Relaxed structures from a DFT study of these cases:
- S in place of one Pt atom in the top plane of the Pt(111) surface
- S in place of one Pt atom 2.3 Å below the Pt(111) surface
- S in place of one Pt atom 4.6 Å below the Pt(111) surface

They can include metastable forms, forms that only their symmetry keeps from distorting, and reference structures, such as a clean host or a free molecule. Many lattices were held, and may come from another functional. Learned potentials proposed many of the starting structures, and made any amorphous part.

A slab (41 Pt and 1 S atoms), relaxed in rev-vdW-DF2 with the first 14 atoms held:
42
Lattice="7.3901 0 0 -3.695 6.4 0 0 0 24.9" pbc="T T F"
Pt 4.223 0.61 5.5
Pt -0.528 1.524 5.5
Pt 2.111 2.438 5.5
Pt 4.751 3.352 5.5
Pt 0 4.267 5.5
Pt 2.639 5.181 5.5
Pt -2.112 6.095 5.5
Pt 5.807 0.305 7.781
Pt 1.056 1.219 7.781
Pt 3.695 2.133 7.781
Pt -1.056 3.048 7.781
Pt 1.584 3.962 7.781
Pt 4.223 4.876 7.781
Pt -0.528 5.79 7.781
Pt 0.528 2.742 10.045
Pt 3.164 3.66 10.048
Pt -1.587 4.567 10.046
Pt 2.642 0.912 10.056
Pt 5.276 1.823 10.064
Pt 1.052 5.482 10.064
Pt 3.684 6.397 10.052
Pt -0.525 1.525 12.321
Pt 2.115 2.434 12.32
Pt 4.727 3.347 12.322
Pt -0.016 4.278 12.321
Pt 2.625 5.183 12.344
Pt -2.118 6.095 12.309
Pt 4.224 0.611 12.358
Pt 0.974 1.234 14.591
Pt -1.038 3.089 14.553
Pt 1.588 3.969 14.611
Pt 4.202 4.874 14.594
Pt -0.507 5.819 14.638
Pt 5.764 0.286 14.669
Pt 3.69 2.119 14.664
Pt 2.299 0.912 16.834
Pt -1.575 4.672 16.839
Pt 5.685 1.973 16.868
Pt 0.675 3.271 17.027
Pt 3.427 3.315 17.048
Pt 3.484 6.212 16.961
S 2.074 4.789 18.078

A slab (41 Pt and 1 S atoms), relaxed in rev-vdW-DF2 with the first 14 atoms held:
42
Lattice="7.3901 0 0 -3.695 6.4 0 0 0 24.9" pbc="T T F"
Pt 4.223 0.61 5.5
Pt -0.528 1.524 5.5
Pt 2.111 2.438 5.5
Pt 4.751 3.352 5.5
Pt 0 4.267 5.5
Pt 2.639 5.181 5.5
Pt -2.112 6.095 5.5
Pt 5.807 0.305 7.781
Pt 1.056 1.219 7.781
Pt 3.695 2.133 7.781
Pt -1.056 3.048 7.781
Pt 1.584 3.962 7.781
Pt 4.223 4.876 7.781
Pt -0.528 5.79 7.781
Pt 2.642 0.911 10.049
Pt -1.577 4.564 10.05
Pt 5.277 1.828 10.057
Pt 0.532 2.75 10.053
Pt 3.166 3.662 10.058
Pt 1.049 5.488 10.063
Pt 3.69 6.399 10.05
Pt 4.234 0.613 12.342
Pt -0.523 1.531 12.317
Pt 2.117 2.442 12.316
Pt 4.761 3.373 12.324
Pt 2.637 5.19 12.344
Pt -2.105 6.1 12.309
Pt 0.013 4.278 12.36
Pt 5.802 0.284 14.648
Pt 1.069 1.27 14.587
Pt 3.72 2.159 14.563
Pt -1.023 3.071 14.608
Pt 4.273 4.915 14.602
Pt 1.599 4.009 14.661
Pt -0.484 5.815 14.653
Pt 0.009 0.061 16.845
Pt 2.728 0.975 16.848
Pt 5.3 1.835 16.829
Pt 3.24 3.701 16.838
Pt 0.641 2.717 16.948
Pt -1.635 4.687 16.942
S 0.099 4.398 18.281

A slab (41 Pt and 1 S atoms), relaxed in rev-vdW-DF2 with the first 14 atoms held:
42
Lattice="7.3901 0 0 -3.695 6.4 0 0 0 24.9" pbc="T T F"
Pt 4.223 0.61 5.5
Pt -0.528 1.524 5.5
Pt 2.111 2.438 5.5
Pt 4.751 3.352 5.5
Pt 0 4.267 5.5
Pt 2.639 5.181 5.5
Pt -2.112 6.095 5.5
Pt 5.807 0.305 7.781
Pt 1.056 1.219 7.781
Pt 3.695 2.133 7.781
Pt -1.056 3.048 7.781
Pt 1.584 3.962 7.781
Pt 4.223 4.876 7.781
Pt -0.528 5.79 7.781
Pt 2.635 0.914 10.044
Pt 0.53 2.748 10.048
Pt 3.691 6.391 10.045
Pt 5.277 1.827 10.056
Pt 3.17 3.661 10.059
Pt -1.573 4.576 10.052
Pt 1.056 5.487 10.073
Pt 4.221 0.611 12.346
Pt -0.527 1.514 12.307
Pt 2.12 2.442 12.314
Pt 4.757 3.355 12.32
Pt -2.105 6.093 12.316
Pt 0.007 4.263 12.352
Pt 2.63 5.189 12.355
Pt 1.065 1.208 14.571
Pt 3.695 2.111 14.604
Pt -1.05 3.049 14.592
Pt 4.242 4.874 14.595
Pt 5.813 0.263 14.681
Pt 1.578 3.993 14.651
Pt -0.487 5.787 14.661
Pt 5.335 1.815 16.85
Pt 0.541 2.73 16.83
Pt 3.154 3.637 16.836
Pt 2.763 0.979 16.911
Pt -1.5 4.472 16.917
Pt 3.615 6.344 16.916
S -2.051 6.085 18.393

A slab (41 Pt and 1 S atoms), relaxed in rev-vdW-DF2 with the first 14 atoms held:
42
Lattice="7.3901 0 0 -3.695 6.4 0 0 0 24.9" pbc="T T F"
Pt 4.223 0.61 5.5
Pt -0.528 1.524 5.5
Pt 2.111 2.438 5.5
Pt 4.751 3.352 5.5
Pt 0 4.267 5.5
Pt 2.639 5.181 5.5
Pt -2.112 6.095 5.5
Pt 5.807 0.305 7.781
Pt 1.056 1.219 7.781
Pt 3.695 2.133 7.781
Pt -1.056 3.048 7.781
Pt 1.584 3.962 7.781
Pt 4.223 4.876 7.781
Pt -0.528 5.79 7.781
Pt 2.644 0.919 10.049
Pt 5.284 1.819 10.044
Pt 1.052 5.485 10.036
Pt 0.533 2.745 10.052
Pt 3.171 3.659 10.076
Pt -1.592 4.571 10.067
Pt -3.686 6.398 10.069
Pt 4.222 0.616 12.313
Pt -0.511 1.532 12.309
Pt 2.122 2.439 12.338
Pt 0.019 4.28 12.309
Pt 2.671 5.189 12.346
Pt 4.753 3.374 12.354
Pt -2.126 6.064 12.366
Pt -1.024 3.021 14.549
Pt 5.817 0.348 14.557
Pt 1.083 1.17 14.577
Pt 3.699 2.18 14.616
Pt 1.601 4.04 14.612
Pt -0.546 5.774 14.569
S 3.863 4.477 15.396
Pt 2.588 0.834 16.892
Pt 5.234 1.751 16.911
Pt 0.47 2.653 16.884
Pt -1.597 4.487 16.856
Pt 0.977 5.436 16.914
Pt 3.624 6.352 16.878
Pt 3.044 3.51 17.235

A slab (41 Pt and 1 S atoms), relaxed in rev-vdW-DF2 with the first 14 atoms held:
42
Lattice="7.3901 0 0 -3.695 6.4 0 0 0 24.9" pbc="T T F"
Pt 4.223 0.61 5.5
Pt -0.528 1.524 5.5
Pt 2.111 2.438 5.5
Pt 4.751 3.352 5.5
Pt 0 4.267 5.5
Pt 2.639 5.181 5.5
Pt -2.112 6.095 5.5
Pt 5.807 0.305 7.781
Pt 1.056 1.219 7.781
Pt 3.695 2.133 7.781
Pt -1.056 3.048 7.781
Pt 1.584 3.962 7.781
Pt 4.223 4.876 7.781
Pt -0.528 5.79 7.781
Pt 2.642 0.919 10.047
Pt 0.522 2.745 10.047
Pt 3.697 6.395 10.047
Pt 5.266 1.852 10.07
Pt 3.193 3.657 10.07
Pt -1.598 4.549 10.072
Pt 1.055 5.486 10.061
Pt 4.198 0.626 12.303
Pt -0.557 1.506 12.291
Pt 2.11 2.473 12.292
Pt -0.003 4.239 12.302
Pt 2.663 5.194 12.302
Pt -2.083 6.079 12.291
S 4.743 3.339 13.049
Pt 5.783 0.307 14.589
Pt 1.052 1.216 14.565
Pt 3.641 2.088 14.631
Pt -1 3.021 14.624
Pt 1.593 3.976 14.588
Pt 4.208 4.934 14.622
Pt -0.528 5.767 14.588
Pt 2.64 0.922 16.907
Pt 5.274 1.819 16.932
Pt 0.509 2.736 16.904
Pt 3.16 3.655 16.931
Pt -1.586 4.567 16.929
Pt 1.05 5.481 16.906
Pt 3.699 6.384 16.903
